Relaxed surfaces of SnHfO4 (P2/m)

Miller indices refer to the conventional cell with roughly a = 24.0 Å, b = 3.2 Å, c = 4.8 Å, beta = 90.1°. A slab's termination, or an adsorbate's site, needn't be the most stable one. Unless it was free, the lattice is the bulk crystal's, which may come from another functional.

A (50-1) slab (20 Hf, 80 O and 20 Sn atoms), relaxed in r2SCAN:
120
Lattice="3.21 0 0 0 33.9163 0 0 0 27.9305" pbc="T T F"
O 1.605 16.906 7.414
O 1.605 23.735 7.387
O 1.605 30.556 7.422
O 1.605 3.449 7.516
O 1.605 10.171 7.519
Hf 0 23.734 8.508
Hf 0 30.541 8.547
Sn 0 16.95 8.569
Sn 0 3.404 8.675
Sn 0 10.174 8.679
O 0 19.059 8.742
O 0 21.601 8.706
O 0 25.86 8.712
O 0 28.407 8.705
O 0 1.286 8.779
O 0 5.537 8.814
O 0 8.046 8.8
O 0 12.308 8.774
O 0 14.821 8.771
O 0 32.671 8.755
Hf 1.605 27.139 9.036
Hf 1.605 0.023 9.078
Sn 1.605 6.788 9.082
Sn 1.605 13.562 9.058
Hf 1.605 20.335 9.052
O 1.605 3.402 10.136
O 1.605 10.173 10.132
O 1.605 16.943 10.068
O 1.605 23.728 10.061
O 1.605 30.536 10.092
O 1.605 0.033 11.033
O 1.605 13.541 11.047
O 1.605 20.346 10.993
O 1.605 27.157 10.977
O 1.605 6.787 11.076
Hf 1.605 23.747 12.032
Hf 1.605 16.924 12.07
Hf 1.605 30.565 12.077
Sn 1.605 3.408 12.152
Sn 1.605 10.159 12.152
O 0 15.598 12.242
O 0 18.266 12.213
O 0 22.404 12.228
O 0 25.09 12.201
O 0 29.226 12.233
O 0 31.917 12.232
O 0 2.074 12.251
O 0 4.726 12.272
O 0 8.838 12.269
O 0 11.476 12.275
Sn 0 0.034 12.426
Sn 0 6.783 12.414
Sn 0 13.535 12.406
Hf 0 20.34 12.441
Hf 0 27.158 12.423
O 1.605 0.038 13.679
O 1.605 6.787 13.687
O 1.605 13.545 13.671
O 1.605 20.33 13.678
O 1.605 27.136 13.662
O 1.605 3.394 14.243
O 1.605 10.142 14.251
O 1.605 16.961 14.268
O 1.605 23.767 14.253
O 1.605 30.552 14.26
Sn 0 3.397 15.516
Sn 0 10.147 15.505
Hf 0 16.938 15.508
Hf 0 23.757 15.489
Sn 0 30.562 15.524
O 0 1.342 15.662
O 0 5.455 15.659
O 0 8.106 15.68
O 0 12.18 15.699
O 0 14.871 15.697
O 0 19.007 15.73
O 0 21.693 15.703
O 0 25.831 15.717
O 0 28.499 15.689
O 0 32.621 15.656
Sn 1.605 0.021 15.778
Sn 1.605 6.772 15.778
Hf 1.605 13.532 15.853
Hf 1.605 20.35 15.898
Hf 1.605 27.173 15.861
O 1.605 3.394 16.855
O 1.605 10.148 16.898
O 1.605 23.75 16.937
O 1.605 30.556 16.883
O 1.605 16.94 16.953
O 1.605 0.008 17.798
O 1.605 6.779 17.795
O 1.605 13.561 17.839
O 1.605 20.369 17.87
O 1.605 27.154 17.863
Sn 1.605 3.392 18.849
Hf 1.605 10.158 18.853
Hf 1.605 16.958 18.894
Hf 1.605 23.762 18.879
Sn 1.605 30.535 18.872
O 0 2.135 19.13
O 0 4.643 19.117
O 0 8.895 19.151
O 0 11.426 19.175
O 0 15.69 19.225
O 0 18.237 19.218
O 0 22.496 19.225
O 0 25.038 19.189
O 0 29.276 19.159
O 0 31.789 19.156
Sn 0 0.006 19.252
Sn 0 6.776 19.256
Hf 0 13.556 19.384
Hf 0 20.363 19.422
Sn 0 27.147 19.362
O 1.605 0.01 20.412
O 1.605 6.732 20.415
O 1.605 13.541 20.508
O 1.605 20.362 20.544
O 1.605 27.191 20.517

A (100) slab (5 Hf, 20 O and 5 Sn atoms), relaxed in r2SCAN with the first 20 atoms held:
30
Lattice="3.21 0 0 0 4.8018 0 0 0 38.4954" pbc="T T F"
O 0 3.277 11.724
O 1.605 0.882 12.223
Sn 0 4.76 13.153
O 1.605 3.831 14.088
O 0 1.404 14.617
Hf 1.605 2.346 15.558
O 0 3.286 16.493
O 1.605 0.891 17.058
Hf 0 4.744 17.992
O 1.605 3.793 18.931
O 0 1.392 19.49
Hf 1.605 2.341 20.428
O 0 3.29 21.366
O 1.605 0.889 21.926
Hf 0 4.74 22.864
O 1.605 3.791 23.798
O 0 1.396 24.363
Hf 1.605 2.336 25.298
O 0 3.278 26.239
O 1.605 0.851 26.768
O 1.605 0.612 7.367
Sn 0 0.025 8.405
O 1.605 3.724 9.278
O 0 1.404 9.888
Sn 1.605 2.359 10.793
Sn 0 4.723 27.701
O 1.605 3.76 28.605
O 0 1.286 29.213
Sn 1.605 2.387 30.091
O 0 2.97 31.13

A (001) slab (15 Hf, 60 O and 15 Sn atoms), relaxed in r2SCAN with the first 40 atoms held:
90
Lattice="3.21 0 0 0 23.9957 0 0 0 28.9068" pbc="T T F"
O 0 1.444 11.768
O 0 6.201 11.799
O 0 11.073 11.803
O 0 15.946 11.791
O 0 20.716 11.774
O 1.605 3.807 12.325
O 1.605 8.642 12.308
O 1.605 13.51 12.302
O 1.605 18.352 12.331
O 1.605 23.08 12.337
Sn 0 4.738 13.247
Sn 0 0.016 13.253
Hf 0 9.578 13.255
Hf 0 14.45 13.251
Sn 0 19.289 13.26
O 1.605 0.948 14.169
O 1.605 5.675 14.175
O 1.605 10.518 14.205
O 1.605 15.385 14.199
O 1.605 20.22 14.182
O 0 3.312 14.733
O 0 8.082 14.716
O 0 12.954 14.703
O 0 17.827 14.707
O 0 22.584 14.739
Sn 1.605 2.381 15.651
Hf 1.605 7.148 15.657
Hf 1.605 12.018 15.654
Hf 1.605 16.888 15.651
Sn 1.605 21.655 15.657
O 0 1.452 16.569
O 0 6.209 16.601
O 0 11.081 16.605
O 0 15.954 16.592
O 0 20.724 16.576
O 1.605 3.815 17.126
O 1.605 8.65 17.109
O 1.605 13.518 17.104
O 1.605 18.36 17.133
O 1.605 23.088 17.139
O 1.605 4.06 7.393
O 1.605 18.641 7.393
O 1.605 23.339 7.409
O 1.605 8.885 7.465
O 1.605 13.751 7.451
Sn 0 4.658 8.425
Hf 0 14.333 8.448
Sn 0 19.222 8.439
Sn 0 23.932 8.444
Hf 0 9.457 8.46
O 1.605 1.066 9.29
O 1.605 5.788 9.304
O 1.605 10.641 9.332
O 1.605 15.521 9.305
O 1.605 20.341 9.297
O 0 8.099 9.927
O 0 12.985 9.914
O 0 17.871 9.937
O 0 3.359 9.974
O 0 22.626 9.982
Hf 1.605 11.996 10.848
Hf 1.605 16.865 10.833
Sn 1.605 2.366 10.852
Hf 1.605 7.124 10.866
Sn 1.605 21.638 10.864
Sn 0 0.015 18.05
Sn 0 4.737 18.035
Hf 0 9.568 18.067
Hf 0 14.439 18.055
Sn 0 19.292 18.065
O 1.605 1.014 18.921
O 1.605 20.304 18.929
O 1.605 5.725 18.956
O 1.605 10.574 18.99
O 1.605 15.44 18.979
O 0 3.448 19.6
O 0 8.238 19.592
O 0 13.111 19.587
O 0 17.985 19.593
O 0 22.735 19.63
Hf 1.605 16.797 20.434
Sn 1.605 2.321 20.457
Hf 1.605 7.042 20.453
Hf 1.605 11.922 20.453
Sn 1.605 21.597 20.469
O 0 6.46 21.438
O 0 16.231 21.437
O 0 1.743 21.497
O 0 11.349 21.452
O 0 21.008 21.509
